Relaxed surfaces of Ti31S32 (Cm)

Miller indices refer to the conventional cell with roughly a = 8.6 Å, b = 3.3 Å, c = 67.7 Å, beta = 94.1°. A slab's termination, or an adsorbate's site, needn't be the most stable one. Unless it was free, the lattice is the bulk crystal's, which may come from another functional.

A (10-1) slab (96 S and 93 Ti atoms), relaxed in r2SCAN with the first 100 atoms held:
189
Lattice="3.264 0 0 0 67.596 0 0 0 29.9406" pbc="T T F"
Ti 1.632 59.122 11.629
S 0 33.96 11.651
S 0 2.063 11.775
Ti 1.632 27.221 11.777
S 1.632 61.587 11.833
Ti 0 54.848 11.933
S 1.632 29.691 11.956
S 1.632 65.393 12.02
Ti 0 22.953 12.082
S 0 57.318 12.116
Ti 1.632 50.579 12.239
S 0 25.423 12.26
Ti 1.632 18.684 12.386
S 1.632 53.049 12.417
Ti 0 46.31 12.544
S 1.632 21.154 12.565
Ti 0 14.416 12.69
S 0 48.78 12.722
Ti 1.632 42.042 12.849
S 0 16.886 12.869
Ti 1.632 10.147 12.995
S 1.632 44.512 13.028
S 1.632 12.617 13.173
Ti 0 37.774 13.154
Ti 0 5.876 13.299
S 0 40.243 13.333
S 0 8.348 13.477
Ti 1.632 33.505 13.459
Ti 1.632 1.603 13.597
S 1.632 35.975 13.638
Ti 0 61.136 13.63
S 1.632 4.078 13.774
Ti 0 29.237 13.764
S 0 31.706 13.943
Ti 1.632 56.864 13.922
S 0 63.483 13.857
S 0 67.447 14.033
Ti 1.632 24.968 14.069
S 1.632 59.333 14.109
S 1.632 27.438 14.247
Ti 0 52.594 14.226
Ti 0 20.7 14.373
S 0 55.064 14.405
Ti 1.632 48.326 14.531
S 0 23.17 14.552
Ti 1.632 16.431 14.678
S 1.632 50.795 14.709
Ti 0 44.057 14.836
S 1.632 18.901 14.856
Ti 0 12.162 14.982
S 0 46.527 15.015
Ti 1.632 39.789 15.141
S 0 14.632 15.161
Ti 1.632 7.893 15.286
S 1.632 42.258 15.32
Ti 0 35.52 15.446
S 1.632 10.363 15.465
Ti 0 3.622 15.587
S 0 37.99 15.625
Ti 1.632 63.295 15.597
S 0 6.094 15.767
Ti 1.632 31.252 15.751
S 1.632 33.722 15.93
Ti 0 58.884 15.908
Ti 1.632 66.884 15.89
S 1.632 1.825 16.054
Ti 0 26.983 16.056
S 0 61.349 16.112
S 0 29.453 16.235
Ti 1.632 54.61 16.212
S 0 65.155 16.299
Ti 1.632 22.715 16.361
S 1.632 57.079 16.395
S 1.632 25.185 16.539
Ti 0 50.341 16.518
Ti 0 18.446 16.665
S 0 52.811 16.696
S 0 20.916 16.844
Ti 1.632 46.072 16.823
Ti 1.632 14.178 16.969
S 1.632 48.542 17.001
S 1.632 16.648 17.148
Ti 0 41.804 17.128
Ti 0 9.909 17.274
S 0 44.274 17.307
Ti 1.632 37.536 17.433
S 0 12.379 17.452
Ti 1.632 5.638 17.578
S 1.632 40.005 17.612
Ti 0 33.267 17.738
S 1.632 8.11 17.756
Ti 0 1.365 17.875
S 0 35.737 17.917
Ti 1.632 60.898 17.909
Ti 1.632 28.999 18.043
S 0 3.84 18.053
S 1.632 63.245 18.136
S 1.632 31.468 18.222
Ti 0 56.626 18.201
S 1.632 67.208 18.312
S 0 61.602 7.405
Ti 0 59.343 7.563
S 1.632 57.487 7.686
Ti 1.632 55.072 7.834
S 0 53.252 7.96
Ti 0 50.835 8.138
S 1.632 49.005 8.261
Ti 1.632 46.582 8.445
S 0 44.747 8.565
Ti 0 42.32 8.75
S 1.632 40.482 8.868
Ti 1.632 38.052 9.053
S 0 36.21 9.164
Ti 1.632 61.352 9.241
Ti 0 33.773 9.333
S 1.632 31.929 9.459
S 1.632 63.719 9.478
Ti 1.632 29.49 9.644
Ti 0 57.08 9.603
S 0 27.657 9.8
Ti 1.632 52.82 9.896
S 0 59.55 9.881
Ti 0 25.222 9.951
S 1.632 23.39 10.106
Ti 0 48.561 10.2
S 1.632 55.283 10.16
Ti 1.632 20.955 10.256
S 0 19.122 10.41
Ti 1.632 44.298 10.503
S 0 51.024 10.465
Ti 0 16.686 10.56
S 1.632 14.854 10.715
Ti 0 40.031 10.807
S 1.632 46.763 10.77
Ti 1.632 12.417 10.865
S 0 10.584 11.02
Ti 1.632 35.763 11.104
S 0 42.497 11.075
Ti 0 8.148 11.169
Ti 0 63.506 11.25
S 1.632 6.313 11.321
Ti 0 31.49 11.403
S 1.632 38.229 11.379
Ti 1.632 3.881 11.478
Ti 0 67.071 11.807
Ti 0 24.742 18.383
Ti 1.632 52.274 18.391
S 0 27.183 18.503
S 0 59.179 18.477
Ti 1.632 20.479 18.691
Ti 0 47.992 18.691
S 1.632 54.903 18.748
S 1.632 22.921 18.814
Ti 0 64.891 18.75
Ti 0 16.218 18.995
Ti 1.632 43.72 18.996
S 0 50.594 19.031
S 0 18.658 19.118
Ti 1.632 11.966 19.298
Ti 0 39.451 19.301
S 1.632 46.318 19.337
S 1.632 14.401 19.421
Ti 0 7.732 19.6
Ti 1.632 35.182 19.605
S 0 42.047 19.643
S 0 10.156 19.721
Ti 1.632 3.532 19.909
Ti 0 30.913 19.909
S 1.632 37.778 19.948
S 1.632 5.939 20.019
Ti 1.632 26.652 20.208
S 0 1.782 20.307
S 0 33.509 20.252
Ti 0 67.004 20.412
Ti 0 22.389 20.521
S 1.632 29.237 20.552
S 1.632 65.154 20.619
Ti 1.632 18.13 20.825
S 0 24.981 20.875
Ti 0 13.881 21.129
S 1.632 20.717 21.183
Ti 1.632 9.656 21.432
S 0 16.458 21.488
Ti 0 5.482 21.74
S 1.632 12.213 21.794
Ti 1.632 1.351 22.11
S 0 7.996 22.105
S 1.632 3.843 22.418
S 0 67.474 22.893

A (110) slab (128 S and 124 Ti atoms), relaxed in r2SCAN with the first 94 atoms held:
252
Lattice="4.5858 0 0 0.0842 67.5134 0 0 0 26.9" pbc="T T F"
S 0.9 13.947 11.312
S 4.012 35.179 11.289
Ti 3.974 37.655 11.338
S 2.535 56.412 11.266
Ti 2.497 58.888 11.314
Ti 0.862 16.423 11.36
S 2.153 7.569 11.627
S 0.67 28.802 11.601
Ti 0.632 31.277 11.649
S 3.78 50.034 11.578
Ti 3.741 52.51 11.626
Ti 2.106 10.044 11.672
S 1.913 22.425 11.913
S 0.438 43.657 11.89
Ti 0.4 46.132 11.938
S 3.528 64.892 11.86
Ti 3.507 67.434 11.916
Ti 3.336 3.52 11.975
Ti 1.875 24.9 11.961
S 3.156 16.048 12.224
S 1.682 37.279 12.202
S 0.204 58.513 12.178
Ti 0.166 60.99 12.227
Ti 3.118 18.523 12.273
Ti 1.644 39.755 12.25
S 4.403 9.669 12.537
S 2.925 30.902 12.514
S 1.449 52.135 12.491
Ti 1.411 54.61 12.539
Ti 4.361 12.145 12.584
Ti 2.887 33.377 12.562
S 4.169 24.525 12.825
S 2.693 45.757 12.803
S 1.164 66.954 12.758
S 1.121 3.406 12.875
Ti 1.031 5.763 12.9
Ti 4.131 27 12.874
Ti 2.655 48.232 12.851
S 0.826 18.147 13.137
S 3.937 39.379 13.114
S 2.458 60.613 13.09
Ti 2.419 63.091 13.138
Ti 0.788 20.623 13.185
Ti 3.899 41.855 13.163
S 2.07 11.77 13.449
S 0.595 33.002 13.426
S 3.704 54.235 13.403
Ti 2.031 14.245 13.497
Ti 0.557 35.477 13.475
Ti 3.666 56.711 13.451
S 3.313 1.58 13.664
S 1.838 26.625 13.738
S 0.363 47.857 13.715
S 3.336 5.389 13.769
Ti 3.274 7.862 13.808
Ti 1.8 29.1 13.786
Ti 0.324 50.332 13.763
S 3.082 20.247 14.049
S 1.607 41.479 14.027
S 0.122 62.714 14.001
Ti 0.085 65.195 14.05
Ti 3.044 22.723 14.098
Ti 1.569 43.955 14.075
S 2.851 35.102 14.339
S 1.374 56.335 14.315
S 4.325 13.87 14.361
Ti 4.286 16.345 14.409
Ti 2.812 37.577 14.387
Ti 1.335 58.811 14.364
S 2.618 49.957 14.627
S 0.991 7.491 14.676
Ti 0.945 9.966 14.721
S 4.094 28.725 14.65
Ti 4.056 31.2 14.699
Ti 2.58 52.433 14.676
S 3.862 43.579 14.939
S 2.367 64.815 14.909
Ti 2.174 3.443 15.024
S 0.751 22.347 14.962
Ti 0.713 24.823 15.01
Ti 3.824 46.055 14.988
Ti 2.345 67.357 14.966
S 3.629 58.435 15.228
S 1.994 15.97 15.274
Ti 1.956 18.445 15.322
S 0.52 37.202 15.251
Ti 0.482 39.677 15.3
Ti 3.59 60.912 15.276
S 0.287 52.057 15.54
S 3.241 9.592 15.586
Ti 3.199 12.067 15.633
S 1.764 30.824 15.563
Ti 1.726 33.3 15.611
Ti 0.249 54.533 15.588
S 4.358 11.776 7.26
S 3.972 34.107 7.335
S 4.538 1.699 7.36
S 4.158 26.587 7.535
S 2.658 47.859 7.529
S 0.877 5.345 7.665
Ti 4.326 14.13 7.717
S 0.824 20.219 7.848
S 2.418 62.736 7.813
S 3.87 41.4 7.884
Ti 0.944 7.633 8.014
Ti 4.097 28.927 8.006
Ti 1.67 34.136 8.041
Ti 2.621 50.214 7.987
S 3.708 56.317 8.114
S 2.056 14.037 8.202
Ti 0.765 22.537 8.338
S 1.709 36.607 8.339
Ti 3.879 43.703 8.346
Ti 2.382 65.068 8.272
S 1.828 28.887 8.442
S 3.262 7.739 8.48
Ti 2.021 16.398 8.509
S 0.351 50.123 8.47
Ti 3.644 58.632 8.618
Ti 3.312 10.166 8.676
S 1.602 43.802 8.737
S 0.103 65.12 8.733
S 3.076 22.573 8.773
Ti 1.817 31.289 8.758
Ti 0.316 52.485 8.78
Ti 3.983 36.171 8.891
Ti 1.619 46.244 8.947
Ti 4.536 0.093 8.982
Ti 0.043 3.359 8.979
Ti 3.092 25.006 8.963
S 1.368 58.681 9.05
S 4.323 16.158 9.13
Ti 4.349 18.618 9.25
Ti 1.374 61.116 9.234
S 4.1 30.961 9.415
Ti 2.925 39.755 9.361
S 2.618 52.248 9.395
S 0.999 9.73 9.468
Ti 0.869 12.216 9.5
Ti 2.65 54.711 9.514
Ti 4.061 33.385 9.646
S 2.344 3.452 9.747
S 3.895 45.815 9.738
S 2.323 67.098 9.654
Ti 2.106 5.836 9.803
S 0.785 24.59 9.764
Ti 0.655 27.068 9.786
Ti 3.755 48.3 9.77
S 0.634 39.373 10.034
S 3.655 60.702 10.032
Ti 3.519 63.194 10.043
S 2.027 18.226 10.093
Ti 1.899 20.706 10.102
Ti 0.436 41.862 10.11
S 3.19 11.837 10.411
Ti 3.189 14.332 10.429
S 1.75 33.076 10.376
S 0.327 54.317 10.359
Ti 0.204 56.801 10.368
Ti 1.688 35.504 10.521
S 0.006 1.651 10.721
S 4.467 5.448 10.746
Ti 4.429 7.917 10.719
S 2.97 26.687 10.695
Ti 2.948 29.162 10.706
S 1.489 47.923 10.676
Ti 1.482 50.418 10.696
S 4.221 20.312 11.002
Ti 4.206 22.792 11.024
S 2.756 41.527 10.988
Ti 2.729 44.016 11.001
S 1.248 62.801 10.96
Ti 1.243 65.283 10.98
S 1.526 45.657 15.836
S 4.626 66.902 15.783
S 4.523 3.313 15.854
S 3.004 24.425 15.858
Ti 2.968 26.92 15.923
Ti 1.483 48.153 15.899
Ti 4.476 5.697 15.959
S 2.765 39.277 16.144
S 1.295 60.513 16.124
S 4.243 18.052 16.164
Ti 4.203 20.543 16.241
Ti 2.725 41.772 16.223
Ti 1.265 63.002 16.181
S 2.536 54.14 16.43
S 0.905 11.671 16.51
S 4.026 32.938 16.454
Ti 3.959 35.438 16.522
Ti 2.494 56.632 16.507
Ti 0.88 14.2 16.558
S 2.224 5.302 16.797
S 0.678 26.537 16.789
Ti 0.663 29.056 16.835
S 3.779 47.77 16.765
Ti 3.756 50.293 16.823
Ti 2.11 7.799 16.882
S 2.178 1.588 16.98
S 1.912 20.15 17.104
S 0.432 41.377 17.084
S 3.556 62.631 17.051
Ti 3.565 65.186 17.12
Ti 1.895 22.666 17.173
Ti 0.415 43.897 17.152
S 3.169 13.802 17.443
S 1.614 34.997 17.389
S 0.203 56.237 17.37
Ti 0.183 58.754 17.439
Ti 3.11 16.306 17.476
Ti 1.618 37.516 17.452
Ti 4.356 9.856 17.727
S 2.954 28.666 17.731
S 1.458 49.894 17.704
Ti 1.4 52.397 17.743
S 4.357 7.334 17.817
Ti 2.918 31.2 17.782
Ti 1.062 3.547 17.879
Ti 1.347 67.15 17.904
Ti 4.124 24.758 18.006
S 2.701 43.498 18.043
Ti 2.642 45.991 17.984
S 1.26 64.702 17.976
S 4.182 22.269 18.063
Ti 0.784 18.326 18.301
Ti 3.888 39.548 18.281
S 2.471 58.36 18.327
Ti 2.414 60.854 18.269
Ti 2.397 11.792 18.384
S 0.82 15.854 18.382
S 3.91 37.079 18.357
S 0.631 30.723 18.636
Ti 0.615 33.131 18.573
Ti 0.671 47.899 18.649
S 3.695 51.944 18.65
Ti 3.66 54.416 18.567
Ti 2.164 26.665 18.669
S 2.068 9.507 18.763
Ti 3.431 5.36 18.877
S 3.591 66.844 18.904
Ti 3.385 20.276 18.991
Ti 1.9 41.504 18.972
S 0.359 45.609 19.03
Ti 0.415 62.752 18.955
S 1.84 24.377 19.052
S 3.074 17.989 19.341
S 1.592 39.217 19.318
Ti 1.677 56.366 19.255
S 0.131 60.462 19.316
S 2.919 32.909 19.507
S 1.365 54.08 19.609
S 1.077 4.789 19.859

A (31-3) slab (160 S and 155 Ti atoms), relaxed in r2SCAN with the first 117 atoms held:
315
Lattice="6.5067 0 0 2.4727 67.5508 0 0 0 25.4742" pbc="T T F"
S 2.833 33.317 10.729
S 7.591 43.94 10.765
S 5.843 54.564 10.801
S 4.081 65.189 10.822
Ti 2.255 12.436 10.942
Ti 7.014 23.06 10.979
Ti 5.267 33.683 11.017
S 2.284 9.964 11.079
S 7.041 20.587 11.114
Ti 3.519 44.306 11.053
Ti 8.277 54.93 11.089
Ti 6.524 65.56 11.12
S 5.294 31.21 11.151
S 3.546 41.833 11.188
S 8.304 52.457 11.223
S 6.55 63.082 11.253
Ti 4.717 10.328 11.365
Ti 2.969 20.953 11.401
Ti 1.221 31.576 11.439
S 4.749 7.857 11.506
S 2.995 18.481 11.536
Ti 5.98 42.199 11.476
Ti 4.231 52.823 11.511
Ti 2.481 63.45 11.545
S 1.248 29.104 11.573
S 6.007 39.727 11.61
S 4.258 50.35 11.646
S 2.509 60.975 11.68
Ti 0.67 8.217 11.786
Ti 5.429 18.846 11.823
S 0.714 5.748 11.94
Ti 3.682 29.469 11.861
Ti 1.934 40.093 11.898
Ti 6.693 50.716 11.934
S 5.456 16.374 11.958
S 3.709 26.997 11.995
S 1.961 37.62 12.032
Ti 4.944 61.342 11.97
S 0.698 1.94 12.081
S 6.72 48.244 12.068
S 4.971 58.868 12.104
Ti 3.14 6.112 12.219
Ti 1.384 16.74 12.245
Ti 6.143 27.363 12.283
Ti 4.395 37.986 12.32
S 3.203 3.761 12.39
S 1.411 14.267 12.38
S 6.17 24.89 12.417
Ti 2.647 48.609 12.356
Ti 7.405 59.234 12.392
S 4.422 35.514 12.454
S 2.674 46.137 12.491
S 7.432 56.761 12.527
S 5.647 67.346 12.522
Ti 5.583 3.862 12.626
Ti 3.844 14.633 12.667
Ti 2.097 25.256 12.705
Ti 6.857 35.879 12.742
Ti 5.644 0.268 12.847
S 3.872 12.161 12.803
S 2.124 22.784 12.839
Ti 5.108 46.503 12.779
Ti 3.36 57.127 12.815
S 6.883 33.407 12.877
S 5.135 44.03 12.913
S 3.387 54.654 12.949
S 8.132 65.279 12.97
Ti 6.305 12.526 13.089
Ti 4.558 23.15 13.127
S 6.335 10.053 13.227
Ti 2.811 33.773 13.164
Ti 7.57 44.396 13.201
Ti 5.821 55.02 13.237
S 4.585 20.677 13.261
S 2.838 31.3 13.299
S 7.597 41.923 13.335
Ti 4.068 65.65 13.268
S 5.848 52.547 13.371
S 4.094 63.172 13.401
Ti 2.26 10.418 13.513
Ti 7.019 21.043 13.549
Ti 5.272 31.666 13.587
Ti 3.524 42.289 13.623
S 2.293 7.947 13.654
S 7.046 18.571 13.683
S 5.299 29.194 13.721
Ti 8.282 52.913 13.659
Ti 6.531 63.54 13.693
S 3.551 39.817 13.758
S 8.309 50.44 13.794
S 6.559 61.065 13.828
Ti 4.721 8.307 13.934
Ti 2.973 18.936 13.971
Ti 1.226 29.559 14.009
Ti 5.985 40.182 14.046
S 4.764 5.838 14.088
S 3 16.464 14.106
S 1.253 27.087 14.143
Ti 4.237 50.806 14.082
Ti 2.488 61.432 14.117
S 4.748 2.03 14.229
S 6.012 37.71 14.18
S 4.264 48.333 14.216
S 2.515 58.958 14.252
Ti 0.684 6.202 14.367
Ti 5.434 16.83 14.393
Ti 3.687 27.453 14.431
S 0.747 3.851 14.538
S 5.461 14.357 14.528
Ti 1.939 38.076 14.468
Ti 6.698 48.699 14.504
Ti 4.949 59.324 14.54
S 3.714 24.98 14.565
S 1.966 35.603 14.602
S 6.725 46.227 14.639
S 4.976 56.851 14.674
S 3.191 67.436 14.67
S 4.685 1.573 7.135
S 2.455 50.085 7.253
S 5.568 5.482 7.517
S 3.798 16.074 7.553
S 2.05 26.697 7.589
S 6.807 37.329 7.627
S 5.119 47.937 7.729
S 3.307 58.585 7.702
S 1.752 3.621 7.78
Ti 5.18 7.754 7.905
S 6.308 14.036 8.028
Ti 3.376 18.361 7.986
Ti 1.624 28.985 8.023
Ti 4.712 50.251 7.958
Ti 1.444 5.889 8.088
S 4.559 24.659 8.065
S 2.813 35.291 8.094
Ti 6.387 39.619 8.056
S 7.6 45.974 8.126
Ti 2.896 60.879 8.125
Ti 6.191 16.407 8.174
Ti 4.445 27.029 8.21
Ti 2.697 37.661 8.244
Ti 7.482 48.405 8.192
S 5.827 56.543 8.164
S 3.935 67.158 8.203
Ti 5.701 58.914 8.317
Ti 4.005 3.321 8.43
S 2.291 12.013 8.453
Ti 2.147 14.431 8.514
S 7.045 22.639 8.493
S 5.3 33.264 8.525
Ti 6.901 25.058 8.551
Ti 5.157 35.683 8.586
S 3.558 43.872 8.569
S 8.319 54.507 8.592
S 6.546 65.176 8.62
Ti 3.764 0.073 8.654
Ti 3.442 46.272 8.651
Ti 8.175 56.924 8.66
S 4.747 9.953 8.78
S 2.987 20.577 8.804
S 1.242 31.203 8.841
Ti 4.655 12.342 8.944
S 6.015 41.841 8.881
S 2.492 63.101 8.935
Ti 2.909 22.959 8.98
Ti 7.667 33.588 9.007
Ti 5.916 44.243 9.03
S 4.324 52.454 8.974
Ti 4.168 54.853 9.075
Ti 2.438 65.521 9.098
S 0.711 7.844 9.293
Ti 0.617 10.268 9.308
S 5.459 18.442 9.295
S 3.711 29.063 9.331
Ti 5.359 20.883 9.354
Ti 3.617 31.503 9.384
S 1.963 39.687 9.369
Ti 1.884 42.121 9.424
S 4.973 60.948 9.438
S 6.67 50.297 9.492
Ti 6.684 52.751 9.455
Ti 4.869 63.389 9.483
Ti 3.15 8.063 9.675
Ti 1.381 18.693 9.723
Ti 2.624 50.587 9.733
S 3.152 5.636 9.813
S 1.382 16.277 9.847
Ti 6.142 29.316 9.759
Ti 4.394 39.944 9.794
S 6.14 26.9 9.885
S 4.393 37.527 9.92
Ti 7.407 61.192 9.862
S 3.106 1.847 10.038
Ti 5.623 6.004 10.035
S 2.621 48.135 9.958
S 7.402 58.775 9.988
Ti 3.833 16.627 10.072
Ti 2.085 27.251 10.109
Ti 6.845 37.877 10.144
S 5.689 3.616 10.183
Ti 5.071 48.508 10.185
Ti 3.348 59.127 10.215
S 3.832 14.16 10.261
S 2.084 24.783 10.297
S 6.845 35.407 10.332
Ti 1.592 3.774 10.394
S 5.109 46.04 10.382
S 3.349 56.658 10.406
S 8.026 67.315 10.383
Ti 6.29 14.54 10.498
Ti 4.543 25.163 10.535
Ti 2.797 35.791 10.567
Ti 7.556 46.408 10.608
Ti 5.805 57.041 10.637
Ti 1.515 0.157 10.652
S 6.313 12.056 10.684
S 4.564 22.681 10.722
Ti 3.145 3.983 14.756
S 1.419 12.26 14.893
Ti 1.388 14.745 14.86
S 6.176 22.88 14.935
Ti 6.148 25.366 14.899
Ti 4.4 35.989 14.936
Ti 3.229 0.303 15.046
S 4.428 33.503 14.972
S 2.681 44.128 15.008
Ti 2.64 46.622 14.986
Ti 7.403 57.244 14.993
S 7.439 54.741 15.051
S 5.68 65.367 15.071
S 3.911 10.163 15.311
Ti 3.853 12.641 15.287
Ti 2.106 23.26 15.327
S 2.151 20.782 15.351
S 6.91 31.404 15.388
Ti 6.865 33.883 15.364
S 5.162 42.028 15.424
Ti 5.123 44.503 15.399
Ti 3.368 55.137 15.446
Ti 8.131 65.732 15.449
S 3.394 52.621 15.498
S 8.164 63.265 15.495
Ti 6.331 10.559 15.671
Ti 4.573 21.172 15.707
Ti 2.826 31.794 15.744
S 6.382 8.046 15.805
S 4.587 18.657 15.843
Ti 7.585 42.418 15.781
Ti 5.864 53.008 15.845
S 2.839 29.279 15.881
S 7.598 39.902 15.918
Ti 4.076 63.657 15.853
S 5.792 50.507 16
S 4.103 61.15 15.992
Ti 2.345 8.444 16.12
Ti 7.067 19.065 16.153
Ti 5.32 29.686 16.191
Ti 3.572 40.309 16.229
Ti 8.267 50.919 16.184
S 2.376 5.891 16.265
S 6.967 16.538 16.318
Ti 6.574 61.56 16.299
S 5.219 27.157 16.357
S 3.471 37.779 16.394
Ti 4.8 6.383 16.492
Ti 2.907 17.029 16.479
Ti 1.159 27.65 16.517
S 8.256 48.464 16.522
Ti 4.165 48.836 16.513
S 6.491 59.035 16.457
Ti 5.918 38.273 16.554
Ti 2.432 59.506 16.622
Ti 0.858 4.169 16.762
Ti 5.453 14.753 16.831
S 2.223 2.188 16.856
S 2.999 14.532 16.865
S 1.251 25.146 16.903
Ti 3.712 25.362 16.871
S 6.01 35.769 16.94
Ti 1.965 35.984 16.908
Ti 6.74 46.621 16.933
Ti 0.861 0.249 16.968
S 4.271 46.384 16.975
S 2.509 57.017 16.999
Ti 4.924 57.312 16.959
S 7.267 67.517 16.956
Ti 1.36 12.754 17.163
Ti 6.111 23.368 17.207
Ti 4.363 33.991 17.244
S 5.439 12.33 17.258
S 3.683 22.935 17.299
S 1.935 33.558 17.337
Ti 2.615 44.611 17.279
Ti 5.54 65.921 17.329
S 6.697 44.187 17.377
S 5.109 54.922 17.432
Ti 7.593 55.074 17.366
S 3.138 65.369 17.449
S 1.485 10.399 17.637
Ti 3.846 10.504 17.599
Ti 2.1 21.089 17.642
S 5.351 4.513 17.748
S 6.244 21.01 17.681
S 4.496 31.633 17.718
Ti 6.86 31.711 17.679
Ti 5.116 42.338 17.713
Ti 3.292 53.418 17.696
S 2.751 42.255 17.756
S 7.532 52.658 17.78
S 5.755 63.527 17.836
Ti 8.098 63.52 17.797
S 3.98 8.185 17.95
S 2.193 18.753 18.029
S 6.952 29.374 18.066
S 5.205 39.999 18.103
S 8.215 61.208 18.19
